Relaxed structures: Fm-3m Au(111) on P63/mmc Pt2B(0001)

7 cells of Au(111) on 7 of Pt2B(0001), with [1-32] along [5-4-10]; the film is strained by +0.5% and +0.5% in the plane and −0.8% along its normal. The learned potential PET-MAD placed the film on the substrate, for up to three pairs of terminations. DFT then relaxed up to 6 Å on each side of the interface, with the rest of the substrate held and the rest of the film rigid, and the same atoms of each slab alone.

The interface (Au35B21Pt42), relaxed in r2SCAN+rVV10:
98
Lattice="-1.4616 7.5949 0 -5.8465 -5.0633 0 0 0 38.4" pbc="T T F"
Pt -5.844 -3.38 6.672
Pt -4.383 -0.848 6.672
Pt -1.46 -0.848 6.672
Pt -5.845 1.683 6.672
Pt -2.921 1.683 6.672
Pt -4.383 4.215 6.672
Pt -1.46 4.215 6.672
B -5.842 -1.689 8.014
B -2.918 -1.689 8.014
B -4.38 0.843 8.014
B -1.457 0.843 8.014
B -5.842 3.375 8.014
B -2.918 3.375 8.014
B -1.457 5.906 8.014
Pt -5.843 -3.373 9.467
Pt -4.381 -0.841 9.467
Pt -1.458 -0.841 9.467
Pt -5.843 1.691 9.467
Pt -2.92 1.691 9.467
Pt -4.381 4.222 9.467
Pt -1.458 4.222 9.467
Pt -5.846 -1.688 11.841
Pt -2.923 -1.688 11.841
Pt -4.385 0.844 11.841
Pt -1.462 0.844 11.841
Pt -5.846 3.376 11.841
Pt -2.923 3.375 11.841
Pt -1.462 5.907 11.841
B -5.846 -3.376 13.228
B -4.385 -0.844 13.228
B -1.462 -0.844 13.228
B -5.846 1.688 13.228
B -2.923 1.688 13.228
B -4.385 4.219 13.228
B -1.462 4.219 13.228
Pt -5.846 -1.688 14.614
Pt -2.923 -1.688 14.614
Pt -4.385 0.844 14.614
Pt -1.462 0.844 14.614
Pt -5.846 3.376 14.614
Pt -2.923 3.375 14.614
Pt -1.462 5.907 14.614
Pt -5.843 -3.376 16.996
Pt -4.389 -0.852 16.987
Pt -1.459 -0.829 16.992
Pt -5.834 1.694 16.974
Pt -2.924 1.693 17.005
Pt -4.38 4.23 17.015
Pt -1.472 4.227 16.974
B -5.86 -1.685 18.369
B -2.915 -1.675 18.388
B -4.378 0.837 18.372
B -1.465 0.863 18.378
B -5.838 3.393 18.389
B -2.932 3.376 18.39
B -1.46 5.925 18.364
Pt -4.389 -0.851 19.732
Pt -1.457 -0.826 19.744
Pt -5.841 1.698 19.706
Pt -1.468 4.229 19.705
Pt -5.848 -3.368 19.754
Pt -2.936 1.688 19.773
Pt -4.379 4.235 19.791
Au -4.514 -2.857 22.147
Au -1.397 1.047 22.128
Au -4.095 0.032 22.241
Au -3.718 2.865 22.182
Au -3.249 5.704 22.207
Au -6.448 1.802 22.285
Au -0.941 3.943 22.288
Au -3.051 1.319 24.546
Au -6.184 -2.695 24.552
Au -3.483 -1.591 24.555
Au -0.787 -0.496 24.564
Au -5.771 0.224 24.6
Au -5.356 3.131 24.561
Au -2.655 4.194 24.576
Au -5.572 -4.247 26.901
Au -5.155 -1.354 26.901
Au -2.44 -0.269 26.901
Au -4.737 1.539 26.901
Au -2.023 2.624 26.901
Au -4.319 4.433 26.901
Au -1.605 5.518 26.901
Au -4.523 -2.923 29.252
Au -4.106 -0.029 29.252
Au -1.391 1.056 29.252
Au -6.402 1.779 29.252
Au -3.688 2.864 29.252
Au -0.974 3.949 29.252
Au -3.27 5.757 29.252
Au -6.193 -2.68 31.657
Au -3.479 -1.595 31.657
Au -0.764 -0.51 31.657
Au -5.775 0.213 31.657
Au -3.061 1.298 31.657
Au -5.358 3.107 31.657
Au -2.643 4.192 31.657

The strained slab of Fm-3m Au(111) alone (Au35), relaxed in r2SCAN+rVV10:
35
Lattice="-1.4616 7.5949 0 -5.8465 -5.0633 0 0 0 23.04" pbc="T T F"
Au -4.552 -2.892 6.827
Au -4.135 0.002 6.827
Au -1.42 1.086 6.827
Au -6.432 1.81 6.827
Au -3.717 2.895 6.827
Au -1.002 3.979 6.827
Au -3.3 5.788 6.827
Au -6.212 -2.65 9.194
Au -3.498 -1.565 9.194
Au -0.783 -0.48 9.194
Au -5.794 0.243 9.193
Au -3.08 1.328 9.194
Au -5.377 3.136 9.194
Au -2.662 4.221 9.194
Au -5.567 -4.226 11.526
Au -5.149 -1.333 11.526
Au -2.435 -0.248 11.526
Au -4.732 1.56 11.526
Au -2.017 2.645 11.526
Au -4.314 4.454 11.526
Au -1.6 5.539 11.526
Au -4.518 -2.902 13.876
Au -4.1 -0.008 13.876
Au -1.386 1.077 13.876
Au -6.397 1.8 13.876
Au -3.682 2.885 13.876
Au -0.968 3.97 13.876
Au -3.265 5.778 13.876
Au -6.188 -2.659 16.281
Au -3.473 -1.574 16.281
Au -0.759 -0.489 16.281
Au -5.77 0.234 16.281
Au -3.055 1.319 16.281
Au -5.352 3.127 16.281
Au -2.638 4.213 16.281
